Relaxed surfaces of Bi2PTe3Br2I (P31m)

Miller indices refer to the conventional cell with roughly a = 7.2 Å, c = 20.1 Å. A slab's termination, or an adsorbate's site, needn't be the most stable one. Unless it was free, the lattice is the bulk crystal's, which may come from another functional.

A (0001) slab (6 Bi, 6 Br, 3 I, 3 P and 9 Te atoms), relaxed in r2SCAN+rVV10 with the first 9 atoms held:
27
Lattice="7.2186 0 0 -3.6093 6.2515 0 0 0 31.6056" pbc="T T F"
Br 4.752 0 14.117
Br 1.233 2.136 14.117
Br -2.376 4.116 14.117
Bi 3.609 2.084 15.873
Bi 0 4.168 15.873
P 0 0 16.421
Te 2.209 0 17.715
Te -1.105 1.913 17.715
Te 2.505 4.338 17.715
I 4.861 0 7.175
I 1.179 2.042 7.175
I -2.43 4.21 7.175
Bi 3.609 2.084 9.116
Bi 0 4.168 9.116
P 0 0 9.713
Te 2.214 0 10.985
Te -1.107 1.918 10.985
Te 2.502 4.334 10.985
Br 4.768 0 20.877
Br 1.225 2.122 20.877
Br -2.384 4.129 20.877
Bi 3.609 2.084 22.579
Bi 0 4.168 22.579
P 0 0 23.172
Te 2.213 0 24.443
Te -1.107 1.917 24.443
Te 2.503 4.335 24.443

A (10-10) slab (12 Bi, 12 Br, 6 I, 6 P and 18 Te atoms), relaxed in r2SCAN+rVV10:
54
Lattice="7.2186 0 0 0 20.4055 0 0 0 24.983" pbc="T T F"
I 4.824 18.497 7.001
Br 4.91 4.92 7.266
Br 4.866 11.588 7.291
Bi 7.208 20.355 7.34
Bi 7.12 6.626 7.395
Bi 7.096 13.27 7.388
Te 2.52 1.761 7.477
Te 2.498 8.38 7.499
Te 2.462 15.045 7.489
Br 1.065 4.909 9.092
Br 1.043 11.57 9.105
I 1.219 18.417 9.098
P 3.62 0.46 9.247
Te 5.876 1.726 9.304
P 3.579 7.133 9.313
P 3.557 13.816 9.305
Te 5.802 15.102 9.322
Te 5.819 8.419 9.369
Te 2.609 1.745 11.28
Te 2.549 8.447 11.313
Te 2.531 15.136 11.316
I 4.852 18.344 11.429
Bi 0.003 6.658 11.501
Bi 7.206 13.358 11.488
Bi 0.05 20.394 11.477
Br 4.918 4.812 11.568
Br 4.88 11.524 11.576
Br 1.309 4.812 13.415
Br 1.271 11.524 13.407
Bi 3.612 6.658 13.482
Bi 3.596 13.358 13.495
Bi 3.659 20.394 13.506
I 1.243 18.344 13.554
Te 6.218 1.745 13.703
Te 6.158 8.447 13.67
Te 6.14 15.136 13.667
Te 2.21 8.419 15.614
P 0.01 0.46 15.736
Te 2.267 1.726 15.679
P 7.189 7.133 15.67
P 7.166 13.816 15.678
Te 2.193 15.102 15.661
Br 4.674 4.909 15.891
Br 4.653 11.57 15.878
I 4.828 18.417 15.885
Te 6.13 1.761 17.506
Te 6.107 8.38 17.484
Te 6.072 15.045 17.494
Bi 3.511 6.626 17.588
Bi 3.487 13.27 17.595
Bi 3.598 20.355 17.643
Br 1.3 4.92 17.717
Br 1.257 11.588 17.692
I 1.215 18.497 17.982

A (0001) slab (6 Bi, 6 Br, 3 I, 3 P and 9 Te atoms), relaxed in r2SCAN+rVV10 with the first 9 atoms held:
27
Lattice="7.2186 0 0 -3.6093 6.2515 0 0 0 31.8055" pbc="T T F"
I 4.846 0 14.09
I 1.186 2.055 14.09
I -2.423 4.196 14.09
Bi 3.609 2.084 16.089
Bi 0 4.168 16.089
P 0 0 16.633
Te 2.21 0 17.925
Te -1.105 1.914 17.925
Te 2.504 4.338 17.925
Br 4.765 0 7.184
Br 1.227 2.125 7.184
Br -2.383 4.127 7.184
Bi 3.609 2.084 8.87
Bi 0 4.168 8.87
P 0 0 9.479
Te 2.217 0 10.752
Te -1.108 1.92 10.752
Te 2.501 4.332 10.752
Br 4.764 0 21.08
Br 1.227 2.126 21.08
Br -2.382 4.126 21.08
Bi 3.609 2.084 22.779
Bi 0 4.168 22.779
P 0 0 23.37
Te 2.211 0 24.647
Te -1.105 1.914 24.647
Te 2.504 4.337 24.647

A (2-1-16) slab (30 Bi, 30 Br, 15 I, 15 P and 45 Te atoms), relaxed in r2SCAN+rVV10 with the first 30 atoms held:
135
Lattice="12.503 0 0 0 29.7549 0 0 0 25.6509" pbc="T T F"
Te 1.914 16.035 10.995
Te 10.589 16.035 10.995
Br 0 28.936 12.18
Br 4.118 28.874 12.239
Br 8.385 28.874 12.239
I 0 9.074 12.285
I 4.196 9.11 12.251
I 8.306 9.11 12.251
Br 0 19.118 12.283
Br 4.116 19.053 12.345
Br 8.387 19.053 12.345
Bi 2.084 1.217 12.671
Bi 10.419 1.217 12.671
Bi 2.084 21.155 12.777
Bi 10.419 21.155 12.777
Bi 2.084 11.344 12.892
Bi 10.419 11.344 12.892
P 6.251 1.6 13.076
Te 0 3.5 13.058
P 6.251 21.531 13.176
Te 0 23.437 13.158
Te 4.334 3.29 13.256
Te 8.169 3.29 13.256
P 6.251 11.718 13.288
Te 0 13.622 13.269
Te 4.338 23.222 13.36
Te 8.165 23.222 13.36
Te 4.338 13.408 13.471
Te 8.165 13.408 13.471
Br 6.251 26.309 14.656
I 4.22 14.454 7.344
I 8.283 14.454 7.344
Br 4.172 4.328 7.379
Br 8.331 4.328 7.379
Br 0 4.521 7.521
I 0 14.533 7.479
Br 4.195 24.273 7.493
Br 8.308 24.273 7.493
Br 0 24.459 7.573
Bi 2.063 6.713 7.942
Bi 10.44 6.713 7.942
Bi 2.047 26.619 8.048
Bi 10.456 26.619 8.048
Te 0 8.758 8.121
Bi 2.048 16.912 8.128
Bi 10.455 16.912 8.128
Te 0 28.673 8.184
Te 0 18.968 8.257
P 6.251 7.014 8.375
Te 4.338 8.618 8.561
Te 8.165 8.618 8.561
P 6.251 27.002 8.573
P 6.251 17.277 8.687
Te 4.321 28.554 8.685
Te 8.182 28.554 8.685
Te 4.326 18.826 8.791
Te 8.177 18.826 8.791
Br 2.064 1.685 9.841
Br 6.251 1.738 9.845
Br 10.439 1.685 9.841
I 2.029 11.735 9.851
I 6.251 11.697 9.943
I 10.474 11.735 9.851
Br 2.083 21.649 9.936
Br 10.42 21.649 9.936
Br 6.251 21.696 9.965
Bi 4.184 3.805 10.081
Bi 8.318 3.805 10.081
Bi 4.184 23.764 10.208
Bi 8.319 23.764 10.208
Bi 4.187 14 10.298
Bi 8.316 14 10.298
P 0 4.195 10.555
Te 6.251 5.982 10.743
P 0 24.134 10.676
Te 1.934 5.864 10.825
Te 10.569 5.864 10.825
P 0 14.337 10.752
Te 1.923 25.812 10.94
Te 10.58 25.812 10.94
Te 6.251 25.95 10.909
Te 6.251 16.196 10.997
I 2.06 6.34 14.831
I 10.443 6.34 14.831
Br 6.251 16.513 14.758
Br 2.094 26.097 14.872
Br 10.409 26.097 14.872
Br 2.109 16.284 14.951
Br 10.394 16.284 14.951
I 6.251 6.325 15.051
Bi 4.139 28.512 15.095
Bi 8.364 28.512 15.095
Bi 4.156 18.697 15.21
Bi 8.347 18.697 15.21
Bi 4.122 8.893 15.322
Bi 8.381 8.893 15.322
Te 6.251 0.874 15.559
P 0 28.772 15.62
P 0 18.947 15.706
Te 6.251 20.834 15.67
Te 1.907 0.72 15.792
Te 10.596 0.72 15.792
P 0 9.062 15.831
Te 6.251 11.013 15.785
Te 1.903 20.651 15.888
Te 10.6 20.651 15.888
Te 1.888 10.788 16.031
Te 10.614 10.788 16.031
Br 0 23.613 17.344
Br 4.042 23.567 17.333
Br 8.461 23.567 17.333
Br 4.03 13.722 17.418
Br 8.473 13.722 17.418
Br 0 13.778 17.388
I 4.174 3.613 17.534
I 8.329 3.613 17.534
Bi 2.195 25.584 17.502
Bi 10.308 25.584 17.502
Bi 2.199 15.755 17.579
Bi 10.304 15.755 17.579
P 6.251 26.152 17.58
Bi 2.198 5.83 17.687
Bi 10.305 5.83 17.687
I 0 3.584 17.849
P 6.251 6.379 17.755
P 6.251 16.316 17.751
Te 0 27.957 17.997
Te 0 18.119 18.081
Te 4.401 27.708 18.095
Te 8.102 27.708 18.095
Te 0 8.173 18.193
Te 4.394 17.876 18.211
Te 8.109 17.876 18.211
Te 4.38 7.95 18.31
Te 8.123 7.95 18.31

A (10-13) slab (18 Bi, 18 Br, 9 I, 9 P and 27 Te atoms), relaxed in r2SCAN+rVV10 with the first 27 atoms held:
81
Lattice="7.2186 0 0 3.6093 27.7149 0 0 0 27.9411" pbc="T T F"
P 3.609 5.948 11.844
I 8.405 12.137 11.833
Br 4.841 2.803 11.851
Br 4.842 21.384 11.95
P 3.609 24.526 11.937
P 7.219 15.4 12.04
Te 5.823 6.898 12.716
Te 5.818 25.478 12.812
Te 2.21 16.352 12.915
Bi 7.219 4.127 13.001
Bi 7.219 22.712 13.1
Bi 3.609 13.589 13.206
Br 1.232 1.46 13.312
I 4.796 10.688 13.409
Br 8.452 20.044 13.408
Te 2.502 5.6 14.128
Te 9.723 24.184 14.221
Te 6.114 15.056 14.324
Bi 3.609 2.717 14.535
Bi 3.609 21.302 14.634
Bi 7.219 12.179 14.741
Br 4.755 0.016 14.883
I 1.236 9.298 14.922
Br 4.752 18.599 14.98
Te 6.112 3.965 15.908
Te 6.114 22.542 16.006
Te 2.504 13.416 16.108
I 4.371 17.28 6.981
Br 1.232 7.198 7.296
Br 8.463 25.802 7.394
P 3.673 19.687 7.653
P 6.934 10.946 7.85
P 3.323 1.871 7.98
Te 5.667 2.114 8.203
Te 2.06 11.234 8.153
Te 5.748 20.774 8.377
Bi 3.447 8.569 8.617
Br 4.777 5.847 8.665
I 8.325 15.192 8.72
Br 4.772 24.47 8.744
Bi 10.666 27.163 8.731
Bi 7.193 18.22 8.875
Te 6.041 9.836 9.841
Te 2.447 0.71 9.94
Bi 7.156 6.9 9.903
Te 9.721 19.407 9.912
Bi 7.17 25.493 10.014
Br 1.1 4.296 10.14
I 4.817 13.679 10.133
Bi 3.522 16.424 10.222
Br 8.314 22.888 10.196
Te 2.438 8.196 11.371
Te 9.661 26.781 11.488
Te 6.093 17.701 11.599
P 7.282 1.758 16.503
I 4.83 7.868 16.609
P 7.274 20.324 16.584
P 3.678 11.187 16.689
Br 8.433 17.097 16.701
Br 4.825 26.236 16.654
Te 2.262 2.754 17.299
Te 9.469 21.322 17.393
Te 5.879 12.17 17.502
Br 4.934 15.864 17.808
Br 8.552 25.015 17.76
Bi 7.443 27.624 17.814
Bi 3.821 18.5 17.898
I 1.246 6.442 17.987
Bi 7.436 9.34 18.024
Te 6.259 1.401 18.778
Te 6.259 19.964 18.866
Te 2.684 10.792 18.969
Bi 4.032 26.01 19.228
Bi 7.621 16.857 19.273
Bi 4.028 7.658 19.407
Br 8.429 14.292 19.498
Br 4.831 23.457 19.461
I 4.848 4.893 19.753
Te 6.329 27.336 20.476
Te 2.697 18.152 20.553
Te 6.329 8.973 20.682
